Relaxed structures: In0.5625Ga0.4375As/In0.5625Al0.0625Ga0.375As0.8125Sb0.1875 on InP(001)

Each layer is strained to the substrate's lattice, and an alloy is one quasirandom cell.

Bulk In0.5625Al0.0625Ga0.375As0.8125Sb0.1875, strained in its (001) plane (1 Al, 13 As, 6 Ga, 9 In and 3 Sb atoms), relaxed in r2SCAN+rVV10:
32
Lattice="8.3226 0 0 0 8.3226 0 0 0 12.1556" pbc="T T T"
Ga 0.007 4.218 0.747
In 0.072 8.278 0.68
Ga 4.081 8.277 0.691
Ga 4.151 4.21 0.757
As 2.078 4.187 2.087
As 6.24 4.269 2.16
As 2.182 8.314 2.191
Sb 6.138 8.233 2.286
In 2.121 2.127 3.693
In 2.114 6.211 3.706
In 6.207 2.214 3.822
Al 6.205 6.103 3.81
As 8.26 6.216 5.15
As 0.052 2.085 5.285
As 4.213 6.116 5.273
As 4.107 2.202 5.407
In 0.088 4.203 6.804
Ga 4.071 4.213 6.812
In 0.071 8.263 6.784
In 4.104 8.276 6.795
Sb 6.144 4.234 8.379
As 2.182 4.27 8.357
As 2.084 8.213 8.466
Sb 6.253 8.238 8.509
In 2.118 2.125 9.888
Ga 2.115 6.194 9.895
In 6.208 2.121 10.113
Ga 6.211 6.19 10.08
As 0.042 6.121 11.319
As 4.116 6.224 11.422
As 0.055 2.209 11.51
As 4.103 2.096 11.614

A superlattice of the two layers (2 Al, 44 As, 20 Ga, 26 In and 4 Sb atoms), relaxed in r2SCAN:
96
Lattice="8.3226 0 0 0 8.3226 0 0 0 35.9481" pbc="T T T"
In 8.312 4.181 0.718
In 4.211 8.288 0.744
In 8.275 8.28 0.739
Ga 4.188 4.186 0.771
As 6.169 4.156 2.249
As 2.169 4.258 2.168
As 2.08 8.21 2.275
As 6.244 0.005 2.402
In 2.094 2.115 3.687
Ga 6.23 2.137 3.702
Ga 2.096 6.189 3.671
Ga 6.23 6.188 3.679
As 0 6.142 5.035
As 8.219 2.18 5.147
As 4.164 6.153 5.055
As 4.267 2.172 5.167
Ga 4.194 4.201 6.558
Ga 8.288 4.2 6.554
In 4.197 8.288 6.582
In 8.28 8.287 6.583
As 2.08 4.17 7.878
As 6.24 4.268 7.994
As 2.086 0.011 8.091
As 6.227 8.221 8.206
In 6.225 2.142 9.574
In 2.1 2.156 9.57
In 2.097 6.187 9.563
Ga 6.227 6.185 9.563
As 8.214 6.217 10.993
As 0.001 2.095 11.116
As 4.269 6.14 11.068
As 4.163 2.196 11.192
Ga 4.205 4.208 12.601
In 8.275 4.198 12.64
In 4.191 8.291 12.606
In 8.277 8.278 12.615
As 2.192 4.278 14.011
As 6.121 4.173 14.155
As 2.076 8.216 14.15
As 6.23 0.009 14.257
In 2.108 2.138 15.532
Ga 2.115 6.191 15.539
Ga 6.19 2.124 15.574
Ga 6.198 6.221 15.567
As 0.001 6.13 16.869
As 8.217 2.213 16.958
As 4.149 6.234 16.985
As 4.242 2.1 17.074
In 0.02 8.309 18.346
Ga 4.193 4.192 18.427
Ga 8.275 4.199 18.407
Ga 4.127 8.306 18.364
As 2.07 4.155 19.708
As 2.176 0.019 19.812
As 6.237 4.265 19.88
Sb 6.136 8.235 20.012
In 2.112 6.209 21.32
In 2.119 2.125 21.367
In 6.209 2.216 21.539
Al 6.207 6.1 21.52
As 8.283 6.212 22.826
As 4.189 6.115 22.945
As 0.063 2.083 22.982
As 4.096 2.198 23.099
In 0.093 4.205 24.497
Ga 4.059 4.215 24.5
In 0.075 8.254 24.475
In 4.1 8.268 24.488
Sb 6.141 4.236 26.073
As 2.18 4.267 26.059
As 2.084 8.209 26.166
Sb 6.255 8.237 26.207
In 2.118 2.12 27.59
Ga 2.116 6.191 27.598
In 6.212 2.123 27.822
Ga 6.213 6.188 27.786
As 0.05 6.119 29.031
As 4.111 6.219 29.13
As 0.064 2.204 29.226
As 4.099 2.094 29.325
Ga 0.024 4.218 30.62
Ga 4.143 4.209 30.633
In 0.09 8.271 30.559
Ga 4.071 8.271 30.559
As 2.084 4.194 32.001
As 6.245 4.271 32.012
Sb 6.138 8.223 32.133
As 2.191 8.298 32.098
In 2.134 2.118 33.602
In 6.213 2.209 33.651
Al 6.213 6.101 33.662
In 2.129 6.209 33.658
As 0.023 2.071 35.147
As 8.223 6.226 35.051
As 4.279 6.11 35.188
As 4.159 2.197 35.282
